Relaxed surfaces of ScNi4Si (P63/mmc)

Miller indices refer to the conventional cell with roughly a = 4.8 Å, c = 7.7 Å. A slab's termination, or an adsorbate's site, needn't be the most stable one. Unless it was free, the lattice is the bulk crystal's, which may come from another functional.

A (10-10) slab (24 Ni, 6 Sc and 6 Si atoms), relaxed in r2SCAN with the first 12 atoms held:
36
Lattice="4.8071 0 0 0 7.5889 0 0 0 26.0015" pbc="T T F"
Ni 0 0 11.613
Sc 2.404 1.897 11.613
Ni 0 3.794 11.613
Sc 2.404 5.692 11.613
Ni 0 1.897 13.001
Si 0 5.692 13.001
Ni 1.202 0 13.695
Ni 3.605 0 13.695
Ni 1.202 3.794 13.695
Ni 3.605 3.794 13.695
Si 2.404 1.897 14.388
Ni 2.404 5.692 14.388
Ni 2.404 4.148 7.415
Ni 2.404 7.236 7.415
Sc 0 1.897 7.608
Sc 0 5.692 7.647
Ni 2.404 1.897 8.491
Si 2.404 5.692 8.987
Ni 1.197 0.089 9.464
Ni 3.61 0.089 9.464
Ni 1.197 3.705 9.464
Ni 3.61 3.705 9.464
Ni 0 5.692 10.184
Si 0 1.897 10.31
Sc 0 1.897 15.729
Ni 2.404 3.84 15.795
Sc 0 5.692 15.776
Ni 2.404 7.543 15.795
Ni 2.404 1.897 17.099
Si 2.404 5.692 17.6
Ni 1.17 0.063 17.807
Ni 3.637 0.063 17.807
Ni 1.17 3.732 17.807
Ni 3.637 3.732 17.807
Ni 0 5.692 18.201
Si 0 1.897 18.453

A (10-11) slab (48 Ni, 12 Sc and 12 Si atoms), relaxed in r2SCAN with the first 26 atoms held:
72
Lattice="8.9833 0 0 -2.5724 9.2637 0 0 0 25.8499" pbc="T T F"
Ni 0.95 2.758 11.1
Ni -0.336 7.39 11.1
Ni 3.196 2.135 11.404
Ni 7.687 2.135 11.404
Ni 2.552 4.451 11.404
Ni 1.909 6.766 11.404
Ni 6.401 6.766 11.404
Ni 1.266 9.082 11.404
Ni 5.441 1.511 11.708
Ni 4.155 6.143 11.708
Sc 0.95 0.264 12.317
Sc -0.336 4.896 12.317
Si 4.155 3.648 12.925
Si 2.869 8.28 12.925
Ni 7.044 0.709 13.229
Ni 1.909 3.025 13.229
Ni 6.401 3.025 13.229
Ni 5.758 5.341 13.229
Ni 0.623 7.657 13.229
Ni 5.115 7.657 13.229
Si -0.336 2.401 13.533
Si -1.623 7.033 13.533
Sc 4.155 1.154 14.142
Sc 2.869 5.786 14.142
Ni 7.361 4.538 14.75
Ni 6.074 9.17 14.75
Ni 3.329 0.902 7.692
Ni 5.636 0.304 7.826
Ni 4.954 2.618 7.792
Ni 4.207 4.92 7.788
Ni 1.772 5.481 7.82
Ni 3.595 7.221 7.797
Ni 1.175 0.322 7.881
Ni 5.227 8.852 8.228
Ni 6.406 4.328 8.355
Si 6.847 1.939 8.945
Sc 2.457 3.151 8.865
Si 5.562 6.515 8.912
Sc 1.174 7.828 8.886
Ni -0.64 3.597 9.547
Ni -1.249 5.877 9.541
Ni -0.07 1.225 9.594
Ni 4.519 1.263 9.604
Ni 3.22 5.88 9.601
Ni -1.971 8.178 9.609
Si 2.199 0.611 9.906
Si 0.913 5.238 9.903
Sc 5.445 4.022 10.527
Sc 4.194 8.643 10.496
Ni 1.227 1.606 15.049
Ni 0.611 3.941 15.035
Ni 5.026 3.891 15.036
Ni -0.014 6.24 15.065
Ni 3.846 8.518 15.065
Ni -0.654 8.58 15.104
Ni 1.64 7.945 15.284
Sc 7.039 1.915 15.581
Ni 2.771 3.26 15.793
Sc 5.911 6.63 15.885
Si 2.828 0.99 16.655
Si 1.714 5.283 16.66
Ni 3.209 7.067 16.843
Ni 5.065 0.196 16.902
Ni 4.699 2.467 16.941
Ni -0.63 4.884 16.949
Ni 4.098 4.896 16.927
Ni 0.54 0.2 16.962
Si 6.26 4.095 17.176
Si 4.735 8.863 17.194
Sc 0.202 7.545 17.309
Sc 0.714 2.734 17.401
Ni 6.975 1.817 17.848

A (0001) slab (16 Ni, 4 Sc and 4 Si atoms), relaxed in r2SCAN with the first 12 atoms held:
24
Lattice="4.8071 0 0 -2.4036 4.1631 0 0 0 28.1806" pbc="T T F"
Sc 0 0 11.244
Ni 2.404 1.388 11.244
Si 0 2.775 11.244
Ni 2.404 0 13.142
Ni -1.202 2.082 13.142
Ni 1.202 2.082 13.142
Sc 0 0 15.039
Si 2.404 1.388 15.039
Ni 0 2.775 15.039
Ni 2.404 0 16.936
Ni -1.202 2.082 16.936
Ni 1.202 2.082 16.936
Ni 0 2.775 7.33
Si 2.404 1.388 7.447
Sc 0 0 7.93
Ni -1.193 2.087 9.34
Ni 1.193 2.087 9.34
Ni 0 4.153 9.34
Ni 2.404 1.388 18.823
Si 0 2.775 18.781
Sc 0 0 18.904
Ni -1.187 2.09 20.624
Ni 1.187 2.09 20.624
Ni 0 4.146 20.624

A (11-22) slab (48 Ni, 12 Sc and 12 Si atoms), relaxed in r2SCAN with the first 26 atoms held:
72
Lattice="8.3262 0 0 0 8.9833 0 0 0 27.0828" pbc="T T F"
Ni 4.163 3.839 11.511
Ni 0 8.33 11.511
Ni 1.388 0.95 12.526
Sc 4.163 0.95 12.526
Si 6.938 0.95 12.526
Ni 2.082 3.196 12.526
Ni 6.245 3.196 12.526
Sc 0 5.441 12.526
Ni 2.775 5.441 12.526
Si 5.551 5.441 12.526
Ni 2.082 7.687 12.526
Ni 6.245 7.687 12.526
Ni 0 2.552 13.541
Ni 4.163 7.044 13.541
Ni 2.082 1.909 14.557
Ni 6.245 1.909 14.557
Si 1.388 4.155 14.557
Sc 4.163 4.155 14.557
Ni 6.938 4.155 14.557
Ni 2.082 6.401 14.557
Ni 6.245 6.401 14.557
Sc 0 8.647 14.557
Si 2.775 8.647 14.557
Ni 5.551 8.647 14.557
Ni 4.163 1.266 15.572
Ni 0 5.758 15.572
Ni 8.313 2.05 7.856
Ni 6.261 1.245 8.384
Ni 1.534 3.594 8.452
Si 6.789 3.642 8.48
Ni 5.821 5.794 8.452
Ni 3.225 7.938 8.501
Si 5.519 8.092 8.529
Ni 2.074 1.323 8.585
Ni 2.239 5.908 8.647
Sc 4.054 3.775 8.736
Sc 0.024 8.441 8.711
Ni 8.295 5.174 9.37
Ni 4.172 0.795 9.598
Ni 5.675 2.434 10.335
Ni 6.922 6.921 10.256
Ni 2.12 8.873 10.433
Ni 6.255 0.166 10.53
Sc 8.289 2.391 10.497
Ni 1.99 4.475 10.518
Ni 6.245 4.684 10.536
Si 1.318 6.727 10.517
Si 2.707 2.221 10.585
Sc 4.156 6.809 10.605
Sc 8.319 2.788 16.478
Ni 2.082 4.912 16.547
Si 6.871 7.375 16.498
Ni 2.092 0.448 16.553
Si 5.481 2.869 16.566
Ni 6.153 5.122 16.564
Sc 4.126 7.205 16.586
Ni 6.283 0.723 16.65
Ni 1.512 7.163 16.748
Ni 2.759 2.676 16.827
Ni 0.009 8.802 17.484
Ni 4.132 4.422 17.713
Sc 8.217 5.822 18.347
Sc 4.187 1.155 18.372
Ni 6.402 3.689 18.435
Ni 6.237 8.273 18.498
Si 1.356 1.505 18.554
Ni 7.388 1.658 18.582
Ni 1.658 3.802 18.631
Si 2.626 5.954 18.603
Ni 5.697 6.003 18.631
Ni 2.097 8.351 18.699
Ni 4.15 7.546 19.226

A (11-20) slab (40 Ni, 10 Sc and 10 Si atoms), relaxed in r2SCAN with the first 24 atoms held:
60
Lattice="7.5889 0 0 0 8.3262 0 0 0 25.716" pbc="T T F"
Sc 1.897 0 11.055
Sc 5.692 0 11.055
Si 1.897 2.775 11.055
Ni 5.692 2.775 11.055
Ni 0 4.163 11.055
Ni 3.794 4.163 11.055
Ni 1.897 5.551 11.055
Si 5.692 5.551 11.055
Ni 0 2.082 12.257
Ni 3.794 2.082 12.257
Ni 0 6.245 12.257
Ni 3.794 6.245 12.257
Ni 0 0 13.459
Ni 3.794 0 13.459
Ni 1.897 1.388 13.459
Si 5.692 1.388 13.459
Sc 1.897 4.163 13.459
Sc 5.692 4.163 13.459
Si 1.897 6.938 13.459
Ni 5.692 6.938 13.459
Ni 0 2.082 14.661
Ni 3.794 2.082 14.661
Ni 0 6.245 14.661
Ni 3.794 6.245 14.661
Ni 3.983 2.432 7.609
Ni 7.401 2.432 7.609
Ni 0.188 5.895 7.609
Ni 3.606 5.895 7.609
Si 5.692 1.264 8.509
Si 1.897 7.062 8.509
Ni 0 0 8.626
Ni 3.794 0 8.626
Ni 1.897 1.42 8.551
Ni 5.692 6.907 8.551
Sc 5.692 4.136 8.718
Sc 1.897 4.19 8.718
Ni 0.039 2.058 9.855
Ni 3.755 2.058 9.855
Ni 3.834 6.268 9.855
Ni 7.55 6.268 9.855
Sc 5.692 0.086 15.748
Ni 5.692 2.794 15.727
Ni 1.897 5.532 15.727
Sc 1.897 8.24 15.748
Si 1.897 2.677 15.827
Si 5.692 5.649 15.827
Ni 0 4.163 15.907
Ni 3.794 4.163 15.907
Ni 3.943 2.162 17.21
Ni 7.441 2.162 17.21
Ni 0.148 6.164 17.21
Ni 3.646 6.164 17.21
Ni 1.897 1.299 17.786
Ni 5.692 7.027 17.786
Sc 5.692 4.062 17.947
Sc 1.897 4.264 17.947
Ni 0 0 18.173
Ni 3.794 0 18.173
Si 5.692 1.192 18.298
Si 1.897 7.134 18.298

A (10-12) slab (64 Ni, 16 Sc and 16 Si atoms), relaxed in r2SCAN with the first 40 atoms held:
96
Lattice="9.6142 0 0 0 11.2657 0 0 0 26.1175" pbc="T T F"
Si 0 4.339 11.189
Si 4.807 4.339 11.189
Ni 2.404 9.972 11.189
Ni 7.211 9.972 11.189
Ni 1.202 0.497 12.124
Ni 3.605 0.497 12.124
Ni 6.009 0.497 12.124
Ni 8.412 0.497 12.124
Sc 2.404 3.313 12.124
Sc 7.211 3.313 12.124
Ni 1.202 6.13 12.124
Ni 3.605 6.13 12.124
Ni 6.009 6.13 12.124
Ni 8.412 6.13 12.124
Sc 0 8.946 12.124
Sc 4.807 8.946 12.124
Ni 0 2.288 13.059
Ni 4.807 2.288 13.059
Si 2.404 7.921 13.059
Si 7.211 7.921 13.059
Ni 0 4.591 13.526
Ni 4.807 4.591 13.526
Ni 2.404 10.224 13.526
Ni 7.211 10.224 13.526
Si 2.404 1.262 13.994
Si 7.211 1.262 13.994
Ni 0 6.895 13.994
Ni 4.807 6.895 13.994
Sc 0 0.237 14.928
Sc 4.807 0.237 14.928
Ni 1.202 3.053 14.928
Ni 3.605 3.053 14.928
Ni 6.009 3.053 14.928
Ni 8.412 3.053 14.928
Sc 2.404 5.869 14.928
Sc 7.211 5.869 14.928
Ni 1.202 8.686 14.928
Ni 3.605 8.686 14.928
Ni 6.009 8.686 14.928
Ni 8.412 8.686 14.928
Si 2.365 2.92 7.586
Ni 0.013 7.912 7.708
Ni 2.332 5.255 7.891
Ni 4.402 1.967 8.129
Ni 7.304 5.405 8.073
Ni 9.606 10.911 8.159
Ni 4.834 10.992 8.25
Ni 0.408 1.88 8.254
Si 7.325 7.602 8.253
Si 2.297 7.469 8.409
Ni 6.007 3.549 9.252
Ni 8.401 3.552 9.311
Ni 3.654 9.125 9.268
Ni 5.986 9.136 9.253
Ni 1.182 9.226 9.318
Ni 8.434 9.231 9.317
Ni 1.194 3.738 9.405
Ni 3.611 3.745 9.371
Sc 4.855 6.572 9.435
Sc 2.445 0.805 9.472
Sc 7.2 0.978 9.457
Sc 9.553 6.459 9.57
Ni 2.433 5.526 10.2
Ni 7.156 5.225 10.33
Si 9.595 10.988 10.337
Si 4.854 10.926 10.376
Ni 0.004 2.015 10.617
Ni 4.807 2.005 10.571
Ni 7.204 7.637 10.686
Ni 2.41 7.737 10.767
Si 0.024 4.874 15.768
Ni 2.403 10.571 15.779
Si 4.786 4.785 15.903
Ni 7.22 10.299 16.115
Ni 7.19 1.403 16.215
Ni 4.812 7.129 16.287
Ni 2.4 1.529 16.393
Ni 9.598 7.251 16.453
Ni 2.491 3.924 16.799
Si 9.491 9.506 16.811
Si 4.945 9.463 16.871
Ni 7.036 3.642 17.046
Sc 2.384 8.266 17.329
Sc 0.113 2.586 17.382
Sc 7.238 7.976 17.422
Sc 4.621 2.458 17.465
Ni 8.35 5.498 17.467
Ni 1.164 5.614 17.565
Ni 1.186 11.145 17.621
Ni 3.597 11.099 17.648
Ni 5.965 5.643 17.667
Ni 3.549 5.781 17.663
Ni 5.935 0.138 17.792
Ni 8.497 0.184 17.766
Ni 4.791 7.821 18.444
Si 7.201 1.888 18.474

A (20-21) slab (48 Ni, 12 Sc and 12 Si atoms), relaxed in r2SCAN with the first 26 atoms held:
72
Lattice="4.8071 0 0 2.4036 15.7384 0 0 0 26.6098" pbc="T T F"
Sc 2.404 8.047 11.13
Si 4.807 4.021 11.465
Ni 1.202 2.008 11.632
Ni 3.605 2.008 11.632
Ni 4.807 9.877 11.632
Si 4.807 15.733 11.799
Sc 2.404 11.706 12.134
Ni 4.807 7.68 12.468
Ni 1.202 5.667 12.636
Ni 3.605 5.667 12.636
Ni 4.807 13.536 12.636
Ni 2.404 3.654 12.803
Sc 2.404 15.366 13.138
Si 4.807 11.339 13.472
Ni 2.404 1.457 13.639
Ni 3.605 9.326 13.639
Ni 6.009 9.326 13.639
Si 2.404 7.313 13.807
Sc 4.807 3.287 14.141
Ni 4.807 14.999 14.476
Ni 2.404 5.116 14.643
Ni 3.605 12.985 14.643
Ni 6.009 12.985 14.643
Ni 2.404 10.972 14.81
Sc 4.807 6.946 15.145
Si 2.404 2.919 15.48
Si 2.404 4.962 7.538
Ni 1.258 2.85 7.663
Ni 3.55 2.85 7.662
Ni 2.403 11.629 7.731
Si 4.807 0.969 7.855
Ni 4.807 4.75 8.204
Sc 4.807 12.95 8.372
Ni 2.403 14.526 8.463
Ni 1.232 6.673 8.634
Ni 3.575 6.673 8.634
Ni 2.404 8.699 8.743
Sc 2.404 0.886 9.198
Si 4.807 8.546 9.329
Ni 4.807 2.795 9.628
Ni 3.598 10.513 9.59
Ni 6.016 10.513 9.59
Si 2.403 12.527 9.643
Ni 4.807 0.474 10.243
Sc 2.404 4.418 10.184
Ni 4.807 6.085 10.533
Ni 3.602 14.205 10.612
Ni 6.012 14.205 10.612
Ni 4.807 12.129 10.81
Ni 1.209 0.932 15.693
Ni 3.598 0.931 15.693
Ni 2.403 8.807 15.739
Si 2.404 14.66 15.749
Sc 4.807 10.598 16.132
Ni 2.403 6.531 16.448
Ni 1.196 4.467 16.659
Ni 3.61 4.468 16.659
Ni 2.404 12.528 16.653
Ni 4.805 2.475 17.03
Sc 4.807 14.068 17.098
Ni 4.807 0.189 17.625
Ni 3.619 8.097 17.718
Ni 5.995 8.097 17.718
Si 4.807 6.198 17.788
Si 2.403 10.068 17.848
Sc 2.401 1.954 17.995
Ni 4.807 9.956 18.473
Ni 3.615 11.926 18.517
Ni 5.999 11.926 18.517
Ni 2.403 13.91 18.537
Ni 4.807 4.177 18.71
Sc 2.403 5.534 18.797

A (21-30) slab (56 Ni, 14 Sc and 14 Si atoms), relaxed in r2SCAN with the first 32 atoms held:
84
Lattice="7.5889 0 0 0 12.7184 0 0 0 25.9145" pbc="T T F"
Ni 1.897 10.902 11.121
Si 5.692 10.902 11.121
Ni 0 3.18 11.384
Ni 3.794 3.18 11.384
Ni 0 9.539 11.384
Ni 3.794 9.539 11.384
Si 1.897 8.176 11.646
Ni 5.692 8.176 11.646
Sc 1.897 5.451 12.17
Sc 5.692 5.451 12.17
Ni 0 11.81 12.17
Ni 3.794 11.81 12.17
Ni 1.897 2.725 12.695
Si 5.692 2.725 12.695
Ni 0 1.363 12.957
Ni 3.794 1.363 12.957
Ni 0 7.722 12.957
Ni 3.794 7.722 12.957
Si 1.897 0 13.219
Ni 5.692 0 13.219
Ni 0 3.634 13.744
Ni 3.794 3.634 13.744
Sc 1.897 9.993 13.744
Sc 5.692 9.993 13.744
Ni 1.897 7.268 14.268
Si 5.692 7.268 14.268
Ni 0 5.905 14.531
Ni 3.794 5.905 14.531
Ni 0 12.264 14.531
Ni 3.794 12.264 14.531
Si 1.897 4.542 14.793
Ni 5.692 4.542 14.793
Ni 0.156 10.654 7.691
Si 5.693 1.51 7.915
Sc 5.682 4.4 7.867
Ni 4.196 6.883 8.24
Ni 0.043 0.406 8.254
Ni 7.245 7.061 8.259
Ni 3.786 0.435 8.403
Ni 1.903 1.762 8.476
Si 1.924 11.862 8.496
Ni 5.702 11.853 8.631
Ni 4.012 2.684 9.004
Ni 7.371 2.664 8.992
Sc 1.752 9.1 9.096
Sc 5.738 9.073 9.097
Ni 1.907 6.452 9.316
Ni 0.07 5.029 9.699
Si 5.718 6.367 9.711
Ni 3.765 11.19 9.679
Si 1.893 3.666 9.772
Ni 3.721 5.026 9.752
Ni 7.58 11.349 9.839
Ni 5.694 3.843 10.256
Ni 3.718 7.301 10.538
Sc 5.731 0.966 10.626
Ni 0.093 7.275 10.578
Sc 1.898 0.927 10.712
Sc 5.693 1.799 15.202
Sc 1.936 1.759 15.289
Ni 3.888 8.168 15.336
Ni 7.512 8.142 15.377
Ni 1.9 11.6 15.658
Ni 3.786 4.095 16.076
Si 5.688 11.778 16.142
Ni 7.559 4.254 16.235
Si 1.923 9.077 16.203
Ni 3.864 10.415 16.215
Ni 7.515 10.418 16.163
Ni 5.701 8.992 16.599
Sc 5.546 6.344 16.819
Sc 1.944 6.371 16.817
Ni 0.218 0.041 16.911
Ni 3.576 0.061 16.922
Ni 1.908 3.59 17.284
Ni 5.698 0.963 17.438
Si 5.719 3.582 17.418
Ni 7.581 2.29 17.511
Ni 3.837 2.319 17.661
Ni 3.451 8.382 17.655
Ni 0.401 8.561 17.674
Si 1.899 1.216 18
Sc 1.888 11.044 18.048
Ni 3.95 4.79 18.224

A (11-21) slab (40 Ni, 10 Sc and 10 Si atoms), relaxed in r2SCAN with the first 24 atoms held:
60
Lattice="8.3262 0 0 4.1631 7.9605 0 0 0 25.784" pbc="T T F"
Ni 4.163 2.166 10.887
Ni 6.245 6.146 10.887
Ni 10.408 6.146 10.887
Si 2.775 3.975 11.46
Ni 5.551 3.975 11.46
Sc 8.326 3.975 11.46
Ni 2.082 1.803 12.033
Ni 6.245 1.803 12.033
Ni 4.163 5.783 12.033
Si 5.551 7.592 12.606
Sc 8.326 7.592 12.606
Ni 11.102 7.592 12.606
Ni 8.326 1.44 13.178
Ni 6.245 5.42 13.178
Ni 10.408 5.42 13.178
Sc 4.163 3.249 13.751
Si 6.938 3.249 13.751
Ni 9.714 3.249 13.751
Ni 2.082 1.077 14.324
Ni 6.245 1.077 14.324
Ni 8.326 5.058 14.324
Sc 4.163 6.866 14.897
Ni 6.938 6.866 14.897
Si 9.714 6.866 14.897
Ni 2.414 3.138 7.585
Ni 5.925 3.549 7.676
Ni 4.146 7.46 7.76
Ni 6.768 1.241 7.866
Si 1.49 1.121 8.062
Sc 4.226 1.385 8.255
Ni 6.18 6.782 8.542
Ni 8.326 2.851 8.565
Ni 10.441 7.084 8.712
Si 7.155 4.816 9.038
Ni 9.618 4.782 9.116
Sc 4.204 4.869 9.228
Ni 6.295 2.524 9.741
Ni 2.06 2.676 9.781
Ni 8.328 6.642 9.796
Ni 2.625 0.417 10.194
Sc 8.313 0.395 10.288
Si 5.568 0.387 10.429
Ni 4.16 0.734 15.497
Ni 6.231 4.673 15.485
Ni 10.446 4.723 15.463
Si 2.721 2.501 15.947
Sc 8.336 2.478 15.905
Ni 5.74 2.452 16.124
Ni 4.196 4.161 16.667
Ni 6.097 0.165 16.783
Ni 2.141 0.356 16.796
Sc 8.29 5.909 16.98
Ni 11.211 6.04 17.163
Si 5.483 6.057 17.272
Ni 4.152 7.907 17.527
Ni 2.014 3.842 17.621
Ni 6.506 3.993 17.769
Sc 4.203 1.735 18.007
Ni 9.208 1.995 18.139
Si 6.96 1.767 18.182

A (11-23) slab (48 Ni, 12 Sc and 12 Si atoms), relaxed in r2SCAN with the first 27 atoms held:
72
Lattice="8.3262 0 0 4.1631 10.4683 0 0 0 25.3546" pbc="T T F"
Ni 8.326 1.095 10.935
Ni 6.245 6.329 10.935
Ni 10.408 6.329 10.935
Sc 4.163 8.533 11.37
Ni 6.938 8.533 11.37
Si 9.714 8.533 11.37
Ni 2.082 0.267 11.806
Ni 6.245 0.267 11.806
Ni 4.163 5.502 11.806
Ni 1.388 2.471 12.242
Sc 4.163 2.471 12.242
Si 6.938 2.471 12.242
Ni 2.082 4.674 12.677
Ni 6.245 4.674 12.677
Ni 8.326 9.908 12.677
Ni 2.775 6.877 13.113
Si 5.551 6.877 13.113
Sc 8.326 6.877 13.113
Ni 8.326 3.846 13.549
Ni 6.245 9.08 13.549
Ni 10.408 9.08 13.549
Si 2.775 0.815 13.984
Ni 5.551 0.815 13.984
Sc 8.326 0.815 13.984
Ni 2.082 3.018 14.42
Ni 6.245 3.018 14.42
Ni 4.163 8.252 14.42
Ni 10.296 10.014 7.621
Ni 6.225 9.861 7.731
Ni 3.22 1.344 7.815
Si 5.489 1.679 7.782
Sc 8.3 1.402 8.231
Ni 4.148 8.893 8.349
Ni 1.938 3.447 8.375
Ni 6.644 3.631 8.356
Si 7.085 5.834 8.757
Ni 9.43 5.487 8.888
Sc 4.238 6.019 9.092
Ni 6.163 7.891 9.109
Ni 4.182 2.984 9.161
Ni 10.433 7.932 9.172
Ni 11.096 10.058 9.735
Sc 8.411 10.331 9.672
Si 5.6 10.098 9.768
Ni 2.162 1.835 9.978
Ni 6.242 1.897 10.014
Ni 8.349 7.205 10.093
Si 2.72 4.137 10.489
Ni 5.661 4.131 10.487
Sc 8.288 4.149 10.633
Sc 4.184 5.124 14.805
Si 9.683 5.18 14.893
Ni 7.052 5.085 15.034
Ni 6.257 7.285 15.209
Ni 4.138 2.234 15.319
Ni 10.423 7.41 15.269
Sc 8.311 9.469 15.393
Si 10.98 9.613 15.779
Ni 2.005 1.309 16.045
Ni 5.8 9.459 15.982
Ni 8.375 6.644 16.146
Ni 6.3 1.417 16.192
Sc 8.365 3.219 16.388
Ni 2.601 3.666 16.544
Si 5.617 3.563 16.594
Ni 8.328 0.401 16.762
Ni 10.433 5.881 16.991
Sc 4.215 7.642 17.046
Ni 6.26 5.869 17.122
Ni 9.549 8.383 17.234
Si 7.041 8.025 17.355
Ni 4.177 5.001 17.534

A (20-23) slab (56 Ni, 14 Sc and 14 Si atoms), relaxed in r2SCAN with the first 31 atoms held:
84
Lattice="4.8071 0 0 2.4036 19.6558 0 0 0 25.8834" pbc="T T F"
Si 4.807 5.562 10.933
Sc 4.807 10.255 11.2
Ni 4.807 14.949 11.468
Ni 1.202 7.467 11.602
Ni 3.605 7.467 11.602
Ni 4.807 17.295 11.602
Ni 4.807 19.642 11.736
Sc 2.404 4.68 12.004
Si 2.404 9.373 12.272
Ni 1.202 1.892 12.406
Ni 3.605 1.892 12.406
Ni 2.404 11.72 12.406
Si 2.404 14.067 12.54
Sc 2.404 18.76 12.808
Ni 4.807 3.798 13.076
Ni 4.807 6.145 13.21
Ni 3.605 15.973 13.21
Ni 6.009 15.973 13.21
Ni 4.807 8.492 13.344
Sc 4.807 13.185 13.611
Si 4.807 17.879 13.879
Ni 2.404 0.57 14.013
Ni 3.605 10.397 14.013
Ni 6.009 10.397 14.013
Si 2.404 2.916 14.147
Sc 2.404 7.61 14.415
Ni 2.404 12.303 14.683
Ni 1.202 4.822 14.817
Ni 3.605 4.822 14.817
Ni 2.404 14.65 14.817
Ni 2.404 16.997 14.951
Si 2.404 3.594 7.522
Ni 2.403 5.952 7.575
Ni 3.606 15.576 7.746
Ni 6.007 15.576 7.746
Si 2.403 8.205 7.808
Ni 4.807 3.016 7.899
Ni 3.641 10.024 8.403
Ni 5.973 10.025 8.404
Sc 2.403 13.158 8.383
Ni 2.403 17.396 8.468
Ni 4.807 0.826 8.677
Sc 4.807 7.425 8.917
Si 4.806 11.925 9.052
Ni 4.807 14.2 9.113
Si 4.807 16.95 9.148
Ni 1.205 4.547 9.234
Ni 3.602 4.547 9.234
Sc 2.404 1.86 9.738
Ni 2.403 6.47 9.841
Ni 2.403 8.818 10.035
Ni 3.589 18.728 9.957
Ni 6.026 18.728 9.957
Ni 2.405 11.153 10.085
Sc 2.403 15.897 10.435
Ni 4.807 3.127 10.67
Si 4.807 0.846 10.824
Ni 3.613 13.036 10.83
Ni 6 13.035 10.83
Sc 4.807 1.886 15.171
Si 4.807 6.698 15.485
Ni 4.807 9.109 15.633
Ni 3.601 18.857 15.648
Ni 6.013 18.857 15.648
Si 4.807 11.473 15.704
Sc 4.807 15.908 15.691
Ni 2.403 1.127 16.297
Ni 2.404 3.462 16.448
Ni 3.627 13.417 16.473
Ni 5.987 13.417 16.473
Ni 2.404 5.867 16.573
Sc 2.403 10.349 16.682
Ni 1.209 7.75 17.117
Ni 3.598 7.75 17.117
Si 2.403 15.211 17.204
Sc 4.807 4.567 17.278
Ni 2.404 17.456 17.339
Si 4.808 0.187 17.422
Ni 4.807 9.68 17.816
Ni 4.807 11.938 17.839
Ni 4.807 15.191 17.832
Sc 4.808 18.485 17.905
Ni 1.17 2.094 17.951
Ni 3.637 2.093 17.95

A (11-24) slab (56 Ni, 14 Sc and 14 Si atoms), relaxed in r2SCAN with the first 32 atoms held:
84
Lattice="8.3262 0 0 0 12.2485 0 0 0 25.3244" pbc="T T F"
Ni 0 2.815 11.173
Sc 0 5.877 11.173
Ni 2.775 5.877 11.173
Si 5.551 5.877 11.173
Ni 0 8.94 11.173
Sc 0 12.002 11.173
Si 2.775 12.002 11.173
Ni 5.551 12.002 11.173
Ni 2.082 1.872 11.918
Ni 6.245 1.872 11.918
Ni 2.082 7.996 11.918
Ni 6.245 7.996 11.918
Ni 4.163 0.929 12.662
Si 1.388 3.991 12.662
Sc 4.163 3.991 12.662
Ni 6.938 3.991 12.662
Ni 4.163 7.053 12.662
Ni 1.388 10.115 12.662
Sc 4.163 10.115 12.662
Si 6.938 10.115 12.662
Ni 2.082 6.11 13.407
Ni 6.245 6.11 13.407
Ni 2.082 12.234 13.407
Ni 6.245 12.234 13.407
Sc 0 2.104 14.151
Ni 2.775 2.104 14.151
Si 5.551 2.104 14.151
Ni 0 5.166 14.151
Sc 0 8.228 14.151
Si 2.775 8.228 14.151
Ni 5.551 8.228 14.151
Ni 0 11.291 14.151
Ni 6.278 1.496 7.706
Ni 2.234 1.704 7.669
Si 2.991 3.746 8.09
Ni 0.026 0.524 8.211
Ni 5.276 3.462 8.163
Si 5.453 9.585 8.327
Ni 0.042 6.64 8.426
Ni 2.996 9.222 8.379
Sc 0.125 3.621 8.534
Sc 8.278 9.951 8.603
Ni 2.04 5.62 8.911
Ni 6.32 11.668 8.856
Ni 2.071 11.757 8.912
Ni 6.39 5.625 9.051
Ni 6.731 7.915 9.432
Si 1.484 7.81 9.63
Ni 4.207 4.784 9.737
Ni 4.13 10.838 9.709
Ni 1.367 1.529 9.751
Si 6.936 1.572 9.758
Sc 4.115 1.738 9.756
Sc 4.175 7.862 10.034
Ni 6.243 3.7 10.345
Ni 2.115 3.732 10.386
Ni 2.044 9.928 10.411
Ni 6.238 9.925 10.502
Ni 6.238 10.305 14.822
Ni 2.115 4.249 14.938
Ni 2.044 10.303 14.914
Ni 6.243 4.281 14.98
Sc 4.175 0.12 15.29
Ni 4.207 3.198 15.588
Sc 4.115 6.243 15.568
Si 6.936 6.409 15.567
Ni 1.367 6.453 15.573
Ni 4.13 9.393 15.616
Si 1.484 0.172 15.694
Ni 6.731 0.067 15.893
Ni 6.39 2.357 16.273
Ni 2.04 2.362 16.413
Ni 2.071 8.473 16.412
Ni 6.32 8.562 16.468
Sc 8.278 10.279 16.722
Sc 0.125 4.36 16.79
Ni 0.042 1.342 16.899
Ni 2.996 11.008 16.945
Si 5.453 10.645 16.998
Ni 0.026 7.457 17.113
Si 2.991 4.235 17.235
Ni 5.276 4.519 17.161
Ni 6.278 6.486 17.618
Ni 2.234 6.278 17.655
